Relaxed structures from a DFT study of the etch step (*N)3SiF + HCl(g) → (*N)2SiClF + *NH (HCl breaking the Si-N back bond) on amorphous Si3N4 with 4.3 NH2 and 4.3 NH per nm²

They can include metastable forms, forms that only their symmetry keeps from distorting, and reference structures, such as a clean host or a free molecule. Many lattices were held, and may come from another functional. Learned potentials proposed many of the starting structures, and made any amorphous part.

A slab (1 Cl, 1 F, 27 H, 45 N and 31 Si atoms), relaxed in r2SCAN+rVV10 with the first 39 atoms held:
105
Lattice="10.7284 0 0 0.5929 10.8538 0 0 0 25" pbc="T T F"
H 2.188 4.547 6
H 5.754 2.33 6.18
H 10.494 4.261 6.169
H 3.997 7.335 6.398
H 6.981 8.052 6.418
H 3.483 2.948 6.589
H 6.258 10.457 6.727
H 5.228 4.859 6.786
Si 1.007 4.577 6.898
H 1.956 8.568 7.009
H 10.335 1.802 7.179
N 3.734 6.919 7.282
Si 5.192 1.868 7.478
N 3.711 2.662 7.536
N 8.811 6.255 7.483
H 2.967 10.382 7.474
N 5.474 0.144 7.553
H 8.732 0.884 7.606
H 11.187 8.916 7.608
N 0.959 6.191 7.706
Si 7.428 7.49 7.714
N 8.138 0.096 7.828
Si 4.791 5.75 7.882
Si 2.231 7.385 7.867
N 10.335 8.554 8.019
N 1.193 3.546 8.275
Si 10.277 6.88 8.401
N 3.258 10.443 8.433
Si 10.619 2.415 8.501
N 6.178 6.616 8.522
Si 6.697 0.455 8.707
N 6.376 2.136 8.839
Si 2.889 3.427 8.774
Si 9.291 9.658 8.783
Si 8.696 4.95 8.914
N 7.897 8.588 8.904
N 9.094 3.269 8.985
N 3.942 4.813 9.137
N 2.371 7.853 9.543
Si 2.264 0.794 9.612
N 0.545 1.15 9.561
Si 3.475 9.266 9.633
Si 7.49 3.033 9.846
N 9.846 5.904 9.795
N 7.271 4.747 9.883
N 3.083 2.257 9.982
N 4.969 8.635 9.986
Si 6.623 8.934 10.025
Si 6.42 6.211 10.224
N 7.097 10.54 10.333
N 9.64 10.547 10.306
Si 3.92 5.111 10.815
N 3.42 10.565 10.804
Si 10.524 0.278 10.89
Si 1.951 7.104 11.112
N 7.002 7.624 11.09
N 5.001 6.299 11.244
N 2.281 5.36 11.258
N 7.765 2.461 11.472
Si 9.988 5.856 11.477
Si 8.415 10.36 11.502
Si 3.675 2.449 11.59
N 4.63 3.808 11.588
Si 4.7 7.962 11.613
N 0.961 9.71 11.618
N 11.091 7.111 11.75
N 3.028 8.016 12.139
N 4.733 1.264 12.213
N 10.488 1.385 12.25
N 10.511 4.283 12.29
N 8.947 8.895 12.349
Si 4.36 10.71 12.266
Si 9.32 2.65 12.425
N 8.603 6.036 12.436
Si 10.624 8.623 12.448
N 2.242 2.719 12.541
H 5.1 4.015 12.47
Si 1.6 4.304 12.454
Si 7.879 7.561 12.536
Si 6.413 1.78 12.582
N 5.254 9.291 12.591
N 7.38 0.406 12.903
Si 2.127 9.382 12.865
Si 1.284 1.441 13.244
N 2.336 0.003 13.308
H 10.312 4.624 13.278
H 8.797 5.715 13.404
H 5.771 9.134 13.456
H 7.85 10.663 13.712
N 6.083 2.876 13.846
F 1.835 4.996 13.861
N 0.846 8.829 13.887
N 8.854 2.907 14.031
N 7.047 7.704 14.046
H 6.369 6.968 14.229
H 6.86 3.317 14.319
H 5.265 2.725 14.417
H 8.692 2.065 14.565
H 9.29 3.633 14.608
H 0.9 8.113 14.603
N 0.841 2.016 14.774
H 7.716 7.66 14.815
Cl 9.835 5.684 15.199
H 0.162 1.531 15.34
H 1.564 2.418 15.356

A slab (1 Cl, 1 F, 27 H, 45 N and 31 Si atoms), relaxed in r2SCAN+rVV10 with the first 39 atoms held:
105
Lattice="10.7284 0 0 0.5929 10.8538 0 0 0 25" pbc="T T F"
H 2.188 4.547 6
H 5.754 2.33 6.18
H 10.494 4.261 6.169
H 3.997 7.335 6.398
H 6.981 8.052 6.418
H 3.483 2.948 6.589
H 6.258 10.457 6.727
H 5.228 4.859 6.786
Si 1.007 4.577 6.898
H 1.956 8.568 7.009
H 10.335 1.802 7.179
N 3.734 6.919 7.282
Si 5.192 1.868 7.478
N 3.711 2.662 7.536
N 8.811 6.255 7.483
H 2.967 10.382 7.474
N 5.474 0.144 7.553
H 8.732 0.884 7.606
H 11.187 8.916 7.608
N 0.959 6.191 7.706
Si 7.428 7.49 7.714
N 8.138 0.096 7.828
Si 4.791 5.75 7.882
Si 2.231 7.385 7.867
N 10.335 8.554 8.019
N 1.193 3.546 8.275
Si 10.277 6.88 8.401
N 3.258 10.443 8.433
Si 10.619 2.415 8.501
N 6.178 6.616 8.522
Si 6.697 0.455 8.707
N 6.376 2.136 8.839
Si 2.889 3.427 8.774
Si 9.291 9.658 8.783
Si 8.696 4.95 8.914
N 7.897 8.588 8.904
N 9.094 3.269 8.985
N 3.942 4.813 9.137
N 2.371 7.853 9.543
Si 2.261 0.793 9.617
N 0.54 1.142 9.564
Si 3.487 9.261 9.63
Si 7.494 3.03 9.84
N 9.802 5.96 9.785
N 7.274 4.743 9.892
N 3.074 2.264 10
N 4.98 8.625 9.997
Si 6.638 8.919 10.04
Si 6.427 6.204 10.217
N 7.102 10.532 10.342
N 9.645 10.524 10.313
Si 3.932 5.096 10.821
N 3.429 10.559 10.806
Si 10.523 0.271 10.9
Si 1.963 7.079 11.104
N 7.034 7.594 11.103
N 5.013 6.288 11.247
N 2.308 5.347 11.284
Si 10.026 5.761 11.449
N 7.784 2.461 11.46
Si 8.425 10.334 11.51
Si 3.665 2.449 11.617
N 4.649 3.792 11.595
Si 4.701 7.948 11.617
N 0.964 9.69 11.614
N 11.107 7.061 11.741
N 10.515 4.12 11.825
N 3.033 7.998 12.141
N 4.737 1.267 12.242
N 10.484 1.366 12.268
Si 9.415 2.768 12.288
Si 1.437 4.232 12.304
Si 4.372 10.706 12.266
Si 10.64 8.576 12.423
N 8.963 8.861 12.369
H 5.084 4.039 12.478
N 8.721 6.028 12.514
Si 6.447 1.769 12.552
N 2.231 2.719 12.58
Si 7.915 7.514 12.551
N 5.256 9.28 12.59
Si 2.138 9.37 12.846
N 7.382 0.383 12.893
Si 1.269 1.413 13.234
H 8.601 5.329 13.244
N 2.934 10.842 13.31
H 5.787 9.131 13.444
H 7.885 10.683 13.733
F 1.427 4.944 13.781
N 6.207 2.82 13.872
N 9 3.232 13.906
N 0.863 8.792 13.877
N 7.028 7.657 14.032
H 6.856 3.546 14.134
H 6.315 6.963 14.23
H 5.318 2.874 14.342
H 8.486 2.525 14.423
H 9.861 3.393 14.427
H 2.995 5.33 14.47
H 0.989 8.06 14.564
N 0.781 1.89 14.814
H 7.608 7.772 14.855
Cl 4.155 5.455 15.051
H 0.122 1.259 15.257
H 1.551 2.051 15.453

A slab (1 Cl, 1 F, 27 H, 45 N and 31 Si atoms), relaxed in r2SCAN+rVV10 with the first 39 atoms held:
105
Lattice="10.7284 0 0 0.5929 10.8538 0 0 0 25" pbc="T T F"
H 2.188 4.547 6
H 5.754 2.33 6.18
H 10.494 4.261 6.169
H 3.997 7.335 6.398
H 6.981 8.052 6.418
H 3.483 2.948 6.589
H 6.258 10.457 6.727
H 5.228 4.859 6.786
Si 1.007 4.577 6.898
H 1.956 8.568 7.009
H 10.335 1.802 7.179
N 3.734 6.919 7.282
Si 5.192 1.868 7.478
N 3.711 2.662 7.536
N 8.811 6.255 7.483
H 2.967 10.382 7.474
N 5.474 0.144 7.553
H 8.732 0.884 7.606
H 11.187 8.916 7.608
N 0.959 6.191 7.706
Si 7.428 7.49 7.714
N 8.138 0.096 7.828
Si 4.791 5.75 7.882
Si 2.231 7.385 7.867
N 10.335 8.554 8.019
N 1.193 3.546 8.275
Si 10.277 6.88 8.401
N 3.258 10.443 8.433
Si 10.619 2.415 8.501
N 6.178 6.616 8.522
Si 6.697 0.455 8.707
N 6.376 2.136 8.839
Si 2.889 3.427 8.774
Si 9.291 9.658 8.783
Si 8.696 4.95 8.914
N 7.897 8.588 8.904
N 9.094 3.269 8.985
N 3.942 4.813 9.137
N 2.371 7.853 9.543
Si 2.261 0.793 9.62
N 0.54 1.144 9.571
Si 3.491 9.259 9.629
Si 7.49 3.034 9.844
N 9.796 5.965 9.785
N 7.273 4.745 9.885
N 3.072 2.267 10.002
N 4.983 8.619 9.998
Si 6.639 8.916 10.041
Si 6.43 6.204 10.217
N 7.103 10.53 10.346
N 9.645 10.519 10.311
Si 3.942 5.091 10.825
N 3.43 10.556 10.805
Si 10.519 0.271 10.903
Si 1.972 7.07 11.101
N 7.051 7.589 11.102
N 5.019 6.288 11.246
N 2.315 5.34 11.285
Si 10.034 5.752 11.437
N 7.768 2.491 11.474
Si 8.425 10.311 11.509
Si 3.668 2.452 11.616
N 4.655 3.794 11.617
Si 4.702 7.944 11.624
N 0.971 9.691 11.613
N 0.389 7.047 11.746
N 10.514 4.114 11.811
N 3.035 7.993 12.137
N 4.742 1.265 12.21
N 10.473 1.361 12.282
Si 9.4 2.76 12.297
Si 1.434 4.229 12.304
Si 4.38 10.705 12.26
Si 10.658 8.568 12.417
N 8.989 8.857 12.366
H 5.088 4.044 12.504
N 8.705 6.007 12.497
Si 7.933 7.522 12.549
Si 6.448 1.751 12.569
N 2.229 2.717 12.583
N 5.245 9.274 12.596
Si 2.15 9.368 12.841
N 7.306 0.311 12.874
Si 1.272 1.409 13.234
N 2.938 10.843 13.307
H 8.877 5.579 13.397
H 5.852 9.159 13.4
H 7.7 0.087 13.774
F 1.414 4.946 13.776
N 6.144 2.754 13.929
N 8.96 3.013 13.947
N 0.878 8.784 13.875
N 7.094 7.664 14.042
H 8.447 3.868 14.121
H 5.255 2.603 14.385
H 6.446 6.952 14.351
H 2.973 5.537 14.455
H 6.894 2.867 14.594
H 9.778 2.96 14.555
H 1.016 8.048 14.556
N 0.782 1.868 14.823
H 7.572 8.092 14.822
Cl 4.078 5.732 15.109
H 0.245 1.159 15.311
H 1.552 2.15 15.42

A slab (1 Cl, 1 F, 27 H, 45 N and 31 Si atoms), relaxed in r2SCAN+rVV10 with the first 39 atoms held:
105
Lattice="10.7284 0 0 0.5929 10.8538 0 0 0 25" pbc="T T F"
H 2.188 4.547 6
H 5.754 2.33 6.18
H 10.494 4.261 6.169
H 3.997 7.335 6.398
H 6.981 8.052 6.418
H 3.483 2.948 6.589
H 6.258 10.457 6.727
H 5.228 4.859 6.786
Si 1.007 4.577 6.898
H 1.956 8.568 7.009
H 10.335 1.802 7.179
N 3.734 6.919 7.282
Si 5.192 1.868 7.478
N 3.711 2.662 7.536
N 8.811 6.255 7.483
H 2.967 10.382 7.474
N 5.474 0.144 7.553
H 8.732 0.884 7.606
H 11.187 8.916 7.608
N 0.959 6.191 7.706
Si 7.428 7.49 7.714
N 8.138 0.096 7.828
Si 4.791 5.75 7.882
Si 2.231 7.385 7.867
N 10.335 8.554 8.019
N 1.193 3.546 8.275
Si 10.277 6.88 8.401
N 3.258 10.443 8.433
Si 10.619 2.415 8.501
N 6.178 6.616 8.522
Si 6.697 0.455 8.707
N 6.376 2.136 8.839
Si 2.889 3.427 8.774
Si 9.291 9.658 8.783
Si 8.696 4.95 8.914
N 7.897 8.588 8.904
N 9.094 3.269 8.985
N 3.942 4.813 9.137
N 2.371 7.853 9.543
Si 2.261 0.793 9.616
N 0.541 1.139 9.56
Si 3.487 9.261 9.629
Si 7.495 3.03 9.837
N 9.805 5.959 9.786
N 7.273 4.742 9.889
N 3.073 2.262 9.998
N 4.98 8.625 9.996
Si 6.638 8.919 10.039
Si 6.427 6.203 10.218
N 7.101 10.533 10.342
N 9.643 10.526 10.313
Si 3.93 5.098 10.822
N 3.432 10.56 10.805
Si 10.527 0.266 10.895
Si 1.96 7.08 11.11
N 7.036 7.594 11.099
N 5.013 6.288 11.25
N 2.304 5.348 11.285
N 7.786 2.459 11.457
Si 10.024 5.758 11.45
Si 8.424 10.338 11.51
Si 3.665 2.451 11.614
N 4.646 3.792 11.587
Si 4.7 7.95 11.615
N 0.968 9.68 11.599
N 10.515 4.12 11.839
N 11.104 7.058 11.759
N 3.035 8 12.143
N 4.741 1.27 12.24
N 10.491 1.359 12.263
Si 9.422 2.761 12.287
Si 1.444 4.235 12.316
Si 4.377 10.707 12.263
Si 10.638 8.582 12.427
N 8.96 8.864 12.368
Si 6.449 1.775 12.544
H 5.111 4.009 12.466
N 8.701 6.014 12.496
Si 7.916 7.513 12.545
N 2.232 2.718 12.578
N 5.263 9.28 12.588
Si 2.139 9.375 12.842
N 7.384 0.39 12.898
Si 1.274 1.412 13.232
H 8.617 5.355 13.265
N 2.94 10.843 13.307
H 5.777 9.123 13.451
H 7.86 10.67 13.723
N 6.187 2.884 13.82
F 1.436 4.932 13.794
N 8.997 3.178 13.917
N 0.857 8.829 13.873
N 7.043 7.649 14.039
H 6.931 3.459 14.188
H 6.387 6.902 14.245
H 8.546 2.411 14.407
H 5.406 2.753 14.443
H 9.853 3.359 14.44
H 0.938 8.155 14.622
N 0.789 1.889 14.813
H 7.663 7.742 14.837
H 11.003 5.639 14.941
H 0.15 1.246 15.269
H 1.561 2.072 15.443
Cl 10.242 6.148 15.861

A slab (1 Cl, 1 F, 27 H, 45 N and 31 Si atoms), relaxed in r2SCAN+rVV10 with the first 39 atoms held:
105
Lattice="10.7284 0 0 0.5929 10.8538 0 0 0 25" pbc="T T F"
H 2.188 4.547 6
H 5.754 2.33 6.18
H 10.494 4.261 6.169
H 3.997 7.335 6.398
H 6.981 8.052 6.418
H 3.483 2.948 6.589
H 6.258 10.457 6.727
H 5.228 4.859 6.786
Si 1.007 4.577 6.898
H 1.956 8.568 7.009
H 10.335 1.802 7.179
N 3.734 6.919 7.282
Si 5.192 1.868 7.478
N 3.711 2.662 7.536
N 8.811 6.255 7.483
H 2.967 10.382 7.474
N 5.474 0.144 7.553
H 8.732 0.884 7.606
H 11.187 8.916 7.608
N 0.959 6.191 7.706
Si 7.428 7.49 7.714
N 8.138 0.096 7.828
Si 4.791 5.75 7.882
Si 2.231 7.385 7.867
N 10.335 8.554 8.019
N 1.193 3.546 8.275
Si 10.277 6.88 8.401
N 3.258 10.443 8.433
Si 10.619 2.415 8.501
N 6.178 6.616 8.522
Si 6.697 0.455 8.707
N 6.376 2.136 8.839
Si 2.889 3.427 8.774
Si 9.291 9.658 8.783
Si 8.696 4.95 8.914
N 7.897 8.588 8.904
N 9.094 3.269 8.985
N 3.942 4.813 9.137
N 2.371 7.853 9.543
Si 2.255 0.789 9.618
N 0.538 1.137 9.55
Si 3.494 9.26 9.631
Si 7.49 3.027 9.842
N 9.812 5.967 9.777
N 7.282 4.743 9.904
N 3.034 2.272 10.02
N 4.991 8.629 10.001
Si 6.648 8.924 10.046
Si 6.454 6.217 10.217
N 7.114 10.534 10.346
N 9.655 10.524 10.315
Si 3.981 5.111 10.814
N 3.429 10.559 10.805
Si 10.535 0.274 10.903
H 0.275 3.695 11.006
Si 1.99 7.097 11.135
N 7.064 7.603 11.102
N 5.054 6.297 11.254
N 7.744 2.406 11.444
N 2.407 5.391 11.44
Si 10.048 5.746 11.441
N 4.694 3.773 11.532
Si 8.439 10.332 11.514
Si 3.685 2.451 11.61
Si 4.717 7.96 11.625
N 0.969 9.695 11.621
N 10.311 4.053 11.659
N 0.395 7.058 11.725
N 3.053 8.038 12.149
N 4.749 1.255 12.212
N 10.531 1.404 12.239
Si 9.362 2.719 12.26
Si 4.372 10.711 12.266
H 5.194 3.978 12.396
Si 10.658 8.567 12.425
N 8.982 8.861 12.377
Si 6.442 1.74 12.55
N 8.784 6.051 12.551
Si 7.94 7.516 12.554
N 5.27 9.293 12.596
N 2.337 2.789 12.71
N 7.399 0.372 12.908
Si 2.307 4.493 12.942
Si 2.139 9.4 12.857
H 8.483 5.294 13.155
N 2.342 0.026 13.308
Si 1.287 1.47 13.273
H 5.813 9.15 13.442
N 6.182 2.85 13.818
F 3.605 4.905 13.809
H 7.934 10.675 13.753
N 8.994 3.179 13.89
N 0.883 8.78 13.875
N 7.019 7.633 14.02
H 6.952 3.363 14.221
H 6.304 6.929 14.173
H 9.744 3.739 14.28
H 5.346 2.81 14.38
Cl 0.932 5.138 14.351
H 8.826 2.395 14.512
H 1.019 8.051 14.56
N 0.813 1.648 14.906
H 7.59 7.691 14.856
H 0.495 2.535 15.265
H 1.461 1.223 15.556

A slab (1 Cl, 1 F, 27 H, 45 N and 31 Si atoms), relaxed in r2SCAN+rVV10 with the first 39 atoms held:
105
Lattice="10.7284 0 0 0.5929 10.8538 0 0 0 25" pbc="T T F"
H 2.188 4.547 6
H 5.754 2.33 6.18
H 10.494 4.261 6.169
H 3.997 7.335 6.398
H 6.981 8.052 6.418
H 3.483 2.948 6.589
H 6.258 10.457 6.727
H 5.228 4.859 6.786
Si 1.007 4.577 6.898
H 1.956 8.568 7.009
H 10.335 1.802 7.179
N 3.734 6.919 7.282
Si 5.192 1.868 7.478
N 3.711 2.662 7.536
N 8.811 6.255 7.483
H 2.967 10.382 7.474
N 5.474 0.144 7.553
H 8.732 0.884 7.606
H 11.187 8.916 7.608
N 0.959 6.191 7.706
Si 7.428 7.49 7.714
N 8.138 0.096 7.828
Si 4.791 5.75 7.882
Si 2.231 7.385 7.867
N 10.335 8.554 8.019
N 1.193 3.546 8.275
Si 10.277 6.88 8.401
N 3.258 10.443 8.433
Si 10.619 2.415 8.501
N 6.178 6.616 8.522
Si 6.697 0.455 8.707
N 6.376 2.136 8.839
Si 2.889 3.427 8.774
Si 9.291 9.658 8.783
Si 8.696 4.95 8.914
N 7.897 8.588 8.904
N 9.094 3.269 8.985
N 3.942 4.813 9.137
N 2.371 7.853 9.543
Si 2.258 0.789 9.622
N 0.54 1.146 9.562
Si 3.502 9.256 9.627
Si 7.484 3.03 9.848
N 9.804 5.975 9.778
N 7.279 4.744 9.894
N 3.03 2.281 10.03
N 4.996 8.62 10.005
Si 6.653 8.918 10.05
Si 6.457 6.214 10.218
N 7.115 10.53 10.344
N 9.653 10.529 10.312
Si 3.989 5.109 10.817
N 3.439 10.554 10.798
Si 10.527 0.282 10.906
H 0.28 3.675 10.976
Si 1.999 7.093 11.133
N 7.091 7.589 11.098
N 5.058 6.299 11.255
N 2.412 5.387 11.439
Si 10.062 5.733 11.428
N 7.724 2.435 11.462
Si 8.437 10.319 11.51
Si 3.693 2.458 11.619
N 4.709 3.779 11.552
N 10.325 4.039 11.635
Si 4.715 7.957 11.632
N 0.977 9.701 11.606
N 0.406 7.052 11.726
N 3.053 8.039 12.15
N 4.757 1.255 12.183
N 10.512 1.399 12.263
Si 9.345 2.734 12.28
Si 4.385 10.713 12.255
H 5.182 4.018 12.422
Si 10.672 8.57 12.407
N 9.002 8.864 12.37
N 8.761 6.016 12.521
Si 7.966 7.514 12.546
Si 6.446 1.726 12.569
N 5.271 9.289 12.595
N 2.356 2.796 12.741
Si 2.149 9.414 12.842
N 7.355 0.326 12.889
Si 2.288 4.511 12.954
N 2.35 0.041 13.288
Si 1.289 1.49 13.251
H 8.947 5.599 13.425
H 5.845 9.16 13.421
F 3.588 4.918 13.819
H 8.11 10.766 13.792
N 6.131 2.74 13.922
N 8.934 3.044 13.918
N 0.887 8.803 13.867
N 7.095 7.65 14.034
H 8.378 3.874 14.069
H 5.221 2.634 14.348
Cl 0.899 5.161 14.328
H 6.492 6.887 14.318
H 9.751 3.032 14.527
H 1.038 8.061 14.539
H 6.866 2.827 14.607
N 0.727 1.838 14.839
H 7.62 7.989 14.83
H 0.1 1.127 15.201
H 1.455 2.005 15.523

A slab (1 Cl, 1 F, 27 H, 45 N and 31 Si atoms), relaxed in r2SCAN+rVV10 with the first 39 atoms held:
105
Lattice="10.7284 0 0 0.5929 10.8538 0 0 0 25" pbc="T T F"
H 2.188 4.547 6
H 5.754 2.33 6.18
H 10.494 4.26 6.169
H 3.997 7.335 6.398
H 6.981 8.052 6.418
H 3.483 2.948 6.589
H 6.258 10.457 6.727
H 5.228 4.858 6.786
Si 1.007 4.578 6.898
H 1.956 8.568 7.009
H 10.335 1.802 7.178
N 3.734 6.919 7.282
Si 5.192 1.868 7.478
N 3.711 2.662 7.536
N 8.811 6.255 7.483
H 2.967 10.382 7.474
N 5.474 0.144 7.553
H 8.732 0.884 7.606
H 11.187 8.916 7.608
N 0.959 6.191 7.706
Si 7.428 7.49 7.714
N 8.138 0.096 7.828
Si 4.791 5.75 7.882
Si 2.231 7.385 7.867
N 10.335 8.554 8.019
N 1.193 3.546 8.276
Si 10.277 6.88 8.401
N 3.258 10.443 8.433
Si 10.619 2.415 8.501
N 6.178 6.616 8.522
Si 6.696 0.455 8.708
N 6.376 2.136 8.84
Si 2.89 3.427 8.774
Si 9.291 9.658 8.783
Si 8.696 4.95 8.914
N 7.897 8.588 8.904
N 9.094 3.269 8.985
N 3.942 4.813 9.137
N 2.371 7.853 9.543
Si 2.255 0.788 9.619
N 0.537 1.14 9.554
Si 3.498 9.257 9.628
Si 7.488 3.028 9.843
N 9.812 5.966 9.778
N 7.281 4.743 9.899
N 3.028 2.277 10.028
N 4.993 8.624 10.001
Si 6.65 8.921 10.047
Si 6.456 6.216 10.218
N 7.111 10.532 10.345
N 9.65 10.528 10.316
Si 3.982 5.113 10.812
N 3.436 10.556 10.799
Si 10.53 0.277 10.902
H 0.282 3.688 11.003
Si 1.993 7.098 11.136
N 7.072 7.599 11.101
N 5.057 6.297 11.256
N 7.738 2.413 11.448
N 2.411 5.392 11.443
Si 10.052 5.743 11.442
N 4.704 3.773 11.523
Si 8.435 10.332 11.515
Si 3.688 2.456 11.616
Si 4.717 7.959 11.626
N 0.971 9.697 11.609
N 10.322 4.048 11.66
N 0.397 7.062 11.722
N 4.751 1.256 12.208
N 10.522 1.4 12.247
N 3.053 8.041 12.15
Si 9.353 2.735 12.27
Si 4.377 10.711 12.259
H 5.191 3.998 12.386
Si 10.658 8.571 12.417
N 8.982 8.864 12.377
Si 6.438 1.743 12.545
N 8.778 6.039 12.541
Si 7.947 7.508 12.554
N 5.276 9.293 12.592
N 2.356 2.798 12.738
Si 2.142 9.411 12.846
N 7.39 0.373 12.908
Si 2.3 4.513 12.957
Si 1.288 1.491 13.249
H 8.602 5.314 13.231
N 2.345 0.038 13.289
H 5.809 9.148 13.445
H 7.899 10.667 13.745
N 6.172 2.815 13.849
F 3.62 4.904 13.807
N 8.963 3.212 13.885
N 0.88 8.805 13.872
N 7.031 7.635 14.024
H 6.832 3.516 14.147
H 6.328 6.922 14.19
H 5.273 2.869 14.3
Cl 0.933 5.185 14.331
H 8.456 2.505 14.407
H 9.833 3.366 14.394
H 1.022 8.07 14.552
N 0.735 1.85 14.834
H 7.605 7.712 14.856
H 10.782 1.184 15.183
H 1.468 1.952 15.525
